Relaxed crystal structures

Ba4Ta2S9 (P321), relaxed in r2SCAN:
{"group": "P321", "cell": {"a": 11.943, "c": 10.135}, "sites": [["Ba", "6g", 0.0378, 0.6982, 0.2532], ["Ba", "3f", 0.3222, 0, 0.5], ["Ba", "3e", 0.3654, 0, 0], ["Ta", "2d", "1/3", "2/3", 0.0815], ["Ta", "2d", "1/3", "2/3", 0.4364], ["Ta", "2c", 0, 0, 0.3267], ["S", "6g", 0.8274, 0.5156, 0.029], ["S", "6g", 0.1828, 0.0181, 0.2191], ["S", "3f", 0.8435, 0, 0.5], ["S", "6g", 0.163, 0.5155, 0.2548], ["S", "6g", 0.677, 0.1682, 0.4593]]}

Ba4Ta2S9 (Imm2), relaxed in r2SCAN:
{"group": "Imm2", "cell": {"a": 6.969, "b": 10.206, "c": 11.92}, "sites": [["Ba", "2a", 0, 0, 0.303], ["Ba", "2b", 0, 0.5, 0.3634], ["Ba", "4d", 0, 0.2507, 0.6698], ["Ta", "4d", 0, 0.1764, 0.0016], ["S", "2a", 0, 0, 0.834], ["S", "4c", 0.2428, 0, 0.0847], ["S", "4d", 0, 0.2865, 0.1695], ["S", "8e", 0.2523, 0.2831, 0.9174]]}

Ba4Ta2S9 (P2/c), relaxed in r2SCAN:
{"group": "P2/c", "cell": {"a": 10.205, "b": 11.728, "c": 8.65, "beta": 126.13}, "sites": [["Ba", "2e", 0, 0.5692, 0.25], ["Ba", "2f", 0.5, 0.6134, 0.25], ["Ba", "4g", 0.2299, 0.9241, 0.2039], ["Ta", "4g", 0.1737, 0.2523, 0.2466], ["S", "2e", 0, 0.0916, 0.25], ["S", "4g", 0.1123, 0.3298, 0.4928], ["S", "4g", 0.2962, 0.4289, 0.2924], ["S", "4g", 0.3998, 0.15, 0.5001], ["S", "4g", 0.1728, 0.1782, 1.0008]]}

Sr4Ta2S9 (P2/c), relaxed in r2SCAN:
{"group": "P2/c", "cell": {"a": 9.85, "b": 11.21, "c": 8.305, "beta": 125.04}, "sites": [["Sr", "2e", 0, 0.5672, 0.25], ["Sr", "2f", 0.5, 0.6197, 0.25], ["Sr", "4g", 0.236, 0.9293, 0.1984], ["Ta", "4g", 0.1793, 0.2545, 0.2438], ["S", "2e", 0, 0.0832, 0.25], ["S", "4g", 0.1098, 0.3291, 0.5015], ["S", "4g", 0.3055, 0.4398, 0.3113], ["S", "4g", 0.4055, 0.1436, 0.5044], ["S", "4g", 0.1982, 0.1875, 0.999]]}

Ba4Ta2S9 (C2/c), relaxed in r2SCAN:
{"group": "C2/c", "cell": {"a": 10.13, "b": 23.84, "c": 8.595, "beta": 125.65}, "sites": [["Ba", "4e", 0, 0.2821, 0.25], ["Ba", "4e", 0, 0.8053, 0.25], ["Ba", "8f", 0.2256, 0.9606, 0.1991], ["Ta", "8f", 0.1809, 0.1252, 0.2595], ["S", "4e", 0, 0.0477, 0.25], ["S", "8f", 0.1292, 0.1648, 0.4945], ["S", "8f", 0.2656, 0.2126, 0.2257], ["S", "8f", 0.414, 0.0805, 0.4981], ["S", "8f", 0.1545, 0.0816, 0.9969]]}

Sr4Ta2S9 (P321), relaxed in r2SCAN:
{"group": "P321", "cell": {"a": 11.618, "c": 9.637}, "sites": [["Sr", "6g", 0.0457, 0.7037, 0.2521], ["Sr", "3f", 0.3103, 0, 0.5], ["Sr", "3e", 0.3737, 0, 0], ["Ta", "2d", "1/3", "2/3", 0.0812], ["Ta", "2d", "1/3", "2/3", 0.4524], ["Ta", "2c", 0, 0, 0.317], ["S", "6g", 0.8286, 0.5234, 0.0337], ["S", "6g", 0.187, 0.016, 0.2075], ["S", "3f", 0.8405, 0, 0.5], ["S", "6g", 0.1538, 0.515, 0.2614], ["S", "6g", 0.6926, 0.173, 0.4398]]}

Ba4Ta2Se9 (C2/c), relaxed in r2SCAN:
{"group": "C2/c", "cell": {"a": 10.521, "b": 24.783, "c": 8.942, "beta": 125.36}, "sites": [["Ba", "4e", 0, 0.2808, 0.25], ["Ba", "4e", 0, 0.8074, 0.25], ["Ba", "8f", 0.2226, 0.9605, 0.194], ["Ta", "8f", 0.1849, 0.1254, 0.2629], ["Se", "4e", 0, 0.0476, 0.25], ["Se", "8f", 0.1324, 0.1657, 0.4982], ["Se", "8f", 0.2663, 0.2135, 0.2203], ["Se", "8f", 0.4209, 0.0804, 0.5004], ["Se", "8f", 0.1568, 0.0805, 0.9955]]}

K4Ta2Se9 (P2/c), relaxed in r2SCAN:
{"group": "P2/c", "cell": {"a": 10.31, "b": 13.118, "c": 8.907, "beta": 119.98}, "sites": [["K", "2e", 0, 0.581, 0.25], ["K", "2f", 0.5, 0.6771, 0.25], ["K", "4g", 0.2252, 0.9232, 0.1991], ["Ta", "4g", 0.1851, 0.2218, 0.2781], ["Se", "2e", 0, 0.0833, 0.25], ["Se", "4g", 0.1089, 0.3215, 0.4858], ["Se", "4g", 0.2579, 0.4065, 0.3772], ["Se", "4g", 0.4088, 0.1333, 0.463], ["Se", "4g", 0.1543, 0.2128, 0.9935]]}

K4Ta2Se9 (Pc), relaxed in SCAN:
{"group": "Pc", "cell": {"a": 9.366, "b": 12.775, "c": 9.219, "beta": 112.35}, "sites": [["K", "2a", 0.0103, 0.4632, 0.2135], ["K", "2a", 0.8862, 0.1781, 0.7528], ["K", "2a", 0.4614, 0.0903, 0.1912], ["K", "2a", 0.5493, 0.4111, 0.4582], ["Ta", "2a", 0.1824, 0.253, 0.5659], ["Ta", "2a", 0.5455, 0.2965, 0.8591], ["Se", "2a", 0.9278, 0.3192, 0.4724], ["Se", "2a", 0.1453, 0.067, 0.6519], ["Se", "2a", 0.2453, 0.2338, 0.3345], ["Se", "2a", 0.7596, 0.3967, 0.8538], ["Se", "2a", 0.2609, 0.1942, 0.8575], ["Se", "2a", 0.3324, 0.4179, 0.6778], ["Se", "2a", 0.6429, 0.111, 0.8932], ["Se", "2a", 0.5283, 0.3358, 0.1028], ["Se", "2a", 0.4811, 0.1678, 0.6074]]}

K4Ta2Se9 (P-1), relaxed in r2SCAN:
{"group": "P-1", "cell": {"a": 9.57, "b": 13.859, "c": 8.583, "alpha": 82.5, "beta": 117.53, "gamma": 107.79}, "sites": [["K", "2i", 0.0737, 0.3874, 0.1258], ["K", "2i", 0.9626, 0.1511, 0.7581], ["K", "2i", 0.5505, 0.1038, 0.203], ["K", "2i", 0.699, 0.5229, 0.3161], ["Ta", "2i", 0.2313, 0.1821, 0.4876], ["Ta", "2i", 0.6411, 0.3151, 0.7415], ["Se", "2i", -0.0268, 0.2179, 0.377], ["Se", "2i", 0.2122, 0.053, 0.7252], ["Se", "2i", 0.2167, 0.0989, 0.2504], ["Se", "2i", 0.874, 0.3969, 0.6866], ["Se", "2i", 0.3652, 0.2246, 0.8324], ["Se", "2i", 0.4136, 0.3577, 0.4643], ["Se", "2i", 0.726, 0.1607, 0.9207], ["Se", "2i", 0.6686, 0.4203, -0.0355], ["Se", "2i", 0.543, 0.1314, 0.6078]]}

K4Ta2Se9 (P-1), relaxed in r2SCAN0:
{"group": "P-1", "cell": {"a": 9.554, "b": 13.801, "c": 8.562, "alpha": 82.55, "beta": 117.39, "gamma": 107.48}, "sites": [["K", "2i", 0.076, 0.3881, 0.1248], ["K", "2i", 0.9644, 0.1484, 0.7609], ["K", "2i", 0.5532, 0.1076, 0.2063], ["K", "2i", 0.7003, 0.5238, 0.3166], ["Ta", "2i", 0.2313, 0.1829, 0.4837], ["Ta", "2i", 0.6413, 0.3149, 0.7427], ["Se", "2i", 0.9773, 0.221, 0.3805], ["Se", "2i", 0.2142, 0.0529, 0.7207], ["Se", "2i", 0.2133, 0.1015, 0.2445], ["Se", "2i", 0.8725, 0.3954, 0.6876], ["Se", "2i", 0.3625, 0.2216, 0.8289], ["Se", "2i", 0.4153, 0.3579, 0.4653], ["Se", "2i", 0.7238, 0.1588, 0.9189], ["Se", "2i", 0.669, 0.4189, 0.9658], ["Se", "2i", 0.5479, 0.1317, 0.6117]]}

K4Ta2Se9 (P21/c), relaxed in r2SCAN:
{"group": "P2_1/c", "cell": {"a": 8.388, "b": 27.527, "c": 9.569, "beta": 117.19}, "sites": [["K", "4e", 0.1335, 0.0543, 0.1253], ["K", "4e", 0.7859, 0.1745, 0.1292], ["K", "4e", 0.2283, 0.1894, 0.7364], ["K", "4e", 0.32, 0.9835, 0.6935], ["Ta", "4e", 0.5066, 0.1544, 0.3833], ["Ta", "4e", 0.7482, 0.0884, 0.7306], ["Se", "4e", 0.4024, 0.1351, 0.1123], ["Se", "4e", 0.762, 0.2134, 0.4296], ["Se", "4e", 0.2713, 0.2006, 0.3959], ["Se", "4e", 0.6865, 0.0493, 0.9243], ["Se", "4e", 0.8566, 0.13, 0.5023], ["Se", "4e", 0.4596, 0.072, 0.485], ["Se", "4e", 0.9484, 0.1603, 0.8892], ["Se", "4e", 0.965, 0.0361, 0.7023], ["Se", "4e", 0.6362, 0.178, 0.7221]]}

K4Ta2Se9 (P1), relaxed in r2SCAN:
{"group": "P1", "cell": {"a": 9.923, "b": 8.549, "c": 7.875, "alpha": 119.5, "beta": 121.57, "gamma": 73.97}, "sites": [["K", "1a", 0.922, 0.7, 0.464], ["K", "1a", 0.8221, 0.2917, 0.7306], ["K", "1a", 0.2382, -0.03, 0.2588], ["K", "1a", 0.4806, 0.6829, 0.695], ["Ta", "1a", 0.3116, 0.4086, 1.0091], ["Ta", "1a", 0.6852, 0.1785, 0.0687], ["Se", "1a", 1.1408, 0.1381, 0.6791], ["Se", "1a", 0.3723, 0.0758, 0.9685], ["Se", "1a", -0.0584, 0.266, 0.2059], ["Se", "1a", 0.732, 0.9634, 0.2084], ["Se", "1a", 0.1642, 0.5655, 0.2056], ["Se", "1a", 0.2723, 0.6009, 0.8414], ["Se", "1a", 0.5985, 0.4696, 0.3188], ["Se", "1a", 0.6133, 0.9824, 0.6617], ["Se", "1a", 0.4849, 0.2852, 0.7424]]}
